Relaxed structures from a DFT study of SiF4 adsorbed on amorphous HfO2 with 6.7 OH per nm²

They can include metastable forms and reference structures, such as a clean host or a free molecule. Learned potentials proposed many of the starting structures, and made any amorphous part.

A slab (F4H14Hf28O63Si), relaxed in r2SCAN+rVV10 with the first 49 atoms held:
110
Lattice="11.0452 0 0 -0.3012 10.8186 0 0 0 30" pbc="T T F"
H 3.936 6.808 5
O 4.146 7.473 5.655
H 0.503 1.544 6.021
H 2.618 3.776 6.006
O 1.034 0.885 6.479
O 1.971 3.436 6.627
H 6.892 8.544 6.691
O 1.544 9.102 6.869
O 9.528 8.735 7.066
Hf 3.057 7.979 7.209
H 4.377 10.627 7.22
O 2.018 6.307 7.3
O 4.565 9.685 7.311
O 6.901 8.257 7.61
Hf -0.088 9.996 7.559
O 10.165 4.413 7.75
Hf 2.333 1.742 7.914
O 4.261 1.958 7.916
Hf 1.026 4.792 7.981
H 6.879 6.044 7.958
O 9.872 0.572 8.287
O 6.962 5.309 8.578
O 7.571 2.533 8.751
Hf 8.725 8.243 8.782
O 1.72 0.124 8.932
Hf 5.617 9.168 9.042
O 1.548 3.061 9.13
Hf 8.717 4.309 9.109
O 3.958 7.954 9.117
Hf 5.618 2.347 9.356
O 9.403 6.454 9.389
O 10.53 9.066 9.431
O 5.564 0.263 9.567
Hf 8.797 1.012 9.78
O 7.66 9.826 9.836
O 0.983 5.385 9.872
O 5.046 4.194 9.951
O 6.887 7.56 9.973
O 9.74 2.813 10.215
Hf 6.206 5.764 10.69
O 1.466 8.172 10.661
Hf 0.733 10.249 10.7
Hf -0.152 6.857 10.828
Hf 0.517 3.438 10.92
O 7.726 4.499 10.956
O 4.279 2.079 11.061
O 6.846 1.814 11.203
Hf 3.387 7.977 11.179
O 5.192 9.052 11.168
O 9.959 0.176 11.26
O 0.987 1.483 11.344
O 4.175 6.121 11.326
Hf 5.166 0.307 11.641
O 10.295 5.043 11.587
O 2.792 10.183 11.554
Hf 4.024 3.993 11.775
O 9.395 8.111 11.806
Hf 7.376 8.681 11.768
O 2.076 3.917 12.164
O 5.797 4.259 12.546
O 6.764 6.856 12.482
O 6.69 10.448 12.514
Hf 7.5 3.127 12.584
O 0.442 9.913 12.731
O 0.395 6.881 12.909
Hf 10.777 1.06 12.987
O -0.082 3.152 13.21
O 8.852 1.723 13.285
O 3.03 8.137 13.26
O 4.43 0.171 13.53
Hf 10.242 5.162 13.57
H 5.861 4.744 13.85
O 8.298 4.713 13.772
Hf 10.138 8.602 13.763
Hf 2.247 10.103 13.758
O 7.898 8.739 13.907
O 6.516 1.897 14.007
O 3.253 5.292 13.977
O 1.558 1.238 14.076
Hf 1.853 3.314 14.137
Hf 7.895 0.148 14.172
O 3.89 2.911 14.15
Hf 7.415 6.628 14.406
Hf 1.914 6.835 14.382
O 9.606 10.519 14.386
O 9.463 6.832 14.58
O 0.779 5.047 14.797
O 5.967 5.133 14.796
O 0.987 8.639 14.856
Hf 4.908 1.413 15.057
H 5.193 8.366 15.202
O 5.719 7.606 15.471
Hf 4.195 4.795 15.694
O 3.151 10.706 15.686
O 6.569 0.15 15.78
O 2.452 3.598 16.187
O 2.913 6.475 16.2
H 6.326 10.241 16.439
O 5.07 2.956 16.545
H 2.675 10.607 16.515
H 1.782 4.12 16.644
F 7.509 6.661 16.569
H 3.26 7.106 16.854
H 5.922 3.067 16.978
O 5.252 5.819 17.247
Si 6.054 7.473 17.239
F 6.879 8.925 17.22
F 4.595 8.193 17.582
H 5.42 5.453 18.121
F 6.516 7.147 18.765

A slab (F4H14Hf28O63Si), relaxed in r2SCAN+rVV10 with the first 49 atoms held:
110
Lattice="11.0452 0 0 -0.3012 10.8186 0 0 0 30" pbc="T T F"
H 3.936 6.808 5
O 4.146 7.473 5.655
H 0.503 1.544 6.021
H 2.618 3.776 6.006
O 1.034 0.885 6.479
O 1.971 3.436 6.627
H 6.892 8.544 6.691
O 1.544 9.102 6.869
O 9.528 8.735 7.066
Hf 3.057 7.979 7.209
H 4.377 10.627 7.22
O 2.018 6.307 7.3
O 4.565 9.685 7.311
O 6.901 8.257 7.61
Hf -0.088 9.996 7.559
O 10.165 4.413 7.75
Hf 2.333 1.742 7.914
O 4.261 1.958 7.916
Hf 1.026 4.792 7.981
H 6.879 6.044 7.958
O 9.872 0.572 8.287
O 6.962 5.309 8.578
O 7.571 2.533 8.751
Hf 8.725 8.243 8.782
O 1.72 0.124 8.932
Hf 5.617 9.168 9.042
O 1.548 3.061 9.13
Hf 8.717 4.309 9.109
O 3.958 7.954 9.117
Hf 5.618 2.347 9.356
O 9.403 6.454 9.389
O 10.53 9.066 9.431
O 5.564 0.263 9.567
Hf 8.797 1.012 9.78
O 7.66 9.826 9.836
O 0.983 5.385 9.872
O 5.046 4.194 9.951
O 6.887 7.56 9.973
O 9.74 2.813 10.215
Hf 6.206 5.764 10.69
O 1.466 8.172 10.661
Hf 0.733 10.249 10.7
Hf -0.152 6.857 10.828
Hf 0.517 3.438 10.92
O 7.726 4.499 10.956
O 4.279 2.079 11.061
O 6.846 1.814 11.203
Hf 3.387 7.977 11.179
O 5.192 9.052 11.168
O 9.966 0.183 11.261
O 1.001 1.495 11.359
O 4.18 6.136 11.355
Hf 5.155 0.306 11.647
O 10.283 5.046 11.601
O 2.785 10.191 11.57
Hf 4.036 3.945 11.811
O 9.412 8.113 11.816
Hf 7.383 8.692 11.75
O 2.06 4.066 12.147
O 6.788 6.879 12.453
O 6.707 10.463 12.489
Hf 7.448 3.163 12.59
O 5.795 4.357 12.61
O 0.441 9.916 12.734
O 0.412 6.856 12.92
Hf 10.762 1.067 12.994
O -0.056 3.153 13.19
O 8.835 1.766 13.308
O 3.008 8.105 13.253
O 4.471 0.079 13.553
Hf 10.271 5.146 13.589
O 3.836 2.756 13.656
O 8.299 4.732 13.84
Hf 10.158 8.625 13.759
Hf 2.255 10.092 13.761
O 7.894 8.737 13.895
O 6.48 1.907 13.988
H 5.645 5.136 13.952
O 1.527 1.222 14.09
Hf 1.885 3.319 14.075
Hf 7.842 0.187 14.157
O 3.237 5.196 14.233
Hf 7.514 6.668 14.356
Hf 1.92 6.82 14.385
O 9.57 10.528 14.381
O 9.537 6.846 14.62
O 0.793 4.99 14.834
O 5.786 5.595 14.846
Hf 4.753 1.544 14.948
O 0.981 8.635 14.861
O 6.453 0.146 15.731
O 3.088 10.815 15.696
O 2.858 3.166 16.013
Hf 4.179 4.95 16.006
O 5.38 3.174 16.222
H 6.329 3.336 16.2
O 2.926 6.709 16.221
H 5.936 10.168 16.228
O 7.169 7.286 16.309
H 2.754 0.104 16.41
H 7.856 7.706 16.831
H 2.446 3.055 16.876
H 6.231 6.607 17.053
H 2.779 7.13 17.076
O 5.442 5.983 17.41
F 3.574 4.795 18.02
Si 4.761 6.083 18.914
F 3.441 6.976 19.017
F 5.796 7.15 19.523
F 4.938 4.941 19.984

A slab (F4H14Hf28O63Si), relaxed in r2SCAN+rVV10 with the first 49 atoms held:
110
Lattice="11.0452 0 0 -0.3012 10.8186 0 0 0 30" pbc="T T F"
H 3.936 6.808 5
O 4.146 7.473 5.655
H 0.503 1.544 6.021
H 2.618 3.776 6.006
O 1.034 0.885 6.479
O 1.971 3.436 6.627
H 6.892 8.544 6.691
O 1.544 9.102 6.869
O 9.528 8.735 7.066
Hf 3.057 7.979 7.209
H 4.377 10.627 7.22
O 2.018 6.307 7.3
O 4.565 9.685 7.311
O 6.901 8.257 7.61
Hf -0.088 9.996 7.559
O 10.165 4.413 7.75
Hf 2.333 1.742 7.914
O 4.261 1.958 7.916
Hf 1.026 4.792 7.981
H 6.879 6.044 7.958
O 9.872 0.572 8.287
O 6.962 5.309 8.578
O 7.571 2.533 8.751
Hf 8.725 8.243 8.782
O 1.72 0.124 8.932
Hf 5.617 9.168 9.042
O 1.548 3.061 9.13
Hf 8.717 4.309 9.109
O 3.958 7.954 9.117
Hf 5.618 2.347 9.356
O 9.403 6.454 9.389
O 10.53 9.066 9.431
O 5.564 0.263 9.567
Hf 8.797 1.012 9.78
O 7.66 9.826 9.836
O 0.983 5.385 9.872
O 5.046 4.194 9.951
O 6.887 7.56 9.973
O 9.74 2.813 10.215
Hf 6.206 5.764 10.69
O 1.466 8.172 10.661
Hf 0.733 10.249 10.7
Hf -0.152 6.857 10.828
Hf 0.517 3.438 10.92
O 7.726 4.499 10.956
O 4.279 2.079 11.061
O 6.846 1.814 11.203
Hf 3.387 7.977 11.179
O 5.192 9.052 11.168
O 9.952 0.175 11.251
O 0.98 1.48 11.332
O 4.177 6.116 11.334
O 2.794 10.169 11.534
Hf 5.184 0.301 11.645
O 10.287 5.043 11.581
Hf 4.024 3.993 11.773
O 9.39 8.102 11.827
Hf 7.374 8.71 11.774
O 2.081 3.901 12.16
O 6.771 6.869 12.459
Hf 7.464 3.112 12.612
O 5.779 4.28 12.597
O 6.691 10.445 12.568
O 0.448 9.894 12.715
O 0.403 6.855 12.909
Hf 10.763 1.061 12.972
O 10.956 3.16 13.196
O 3.01 8.117 13.248
O 8.842 1.739 13.32
O 4.394 0.166 13.505
Hf 10.247 5.144 13.564
Hf 2.231 10.082 13.744
O 8.278 4.727 13.785
H 5.743 4.972 13.833
Hf 10.16 8.591 13.764
O 1.539 1.244 14.05
O 6.504 1.885 14.044
O 3.206 5.245 14.009
O 7.873 8.695 13.958
Hf 1.843 3.32 14.144
O 3.881 2.913 14.203
Hf 7.901 0.176 14.27
Hf 7.481 6.63 14.335
O 9.613 10.485 14.286
Hf 1.921 6.809 14.377
O 9.495 6.812 14.624
O 0.753 5.036 14.816
O 5.834 5.419 14.765
O 0.974 8.617 14.857
Hf 4.846 1.356 15.049
O 3.033 10.729 15.664
O 6.024 10.771 15.739
Hf 4.188 4.707 15.756
O 2.395 3.583 16.219
O 2.969 6.463 16.18
F 8.499 0.376 16.388
O 6.918 7.126 16.36
O 5.073 2.872 16.535
H 2.506 10.706 16.466
H 1.709 4.107 16.648
H 6.188 6.569 16.837
H 7.163 7.9 16.894
H 3.161 6.96 16.98
H 5.716 2.811 17.249
Si 6.672 10.777 17.255
O 5.118 5.626 17.379
F 7.44 9.442 17.752
F 7.156 1.355 18.036
F 5.292 10.412 18.034
H 5.516 5.124 18.093
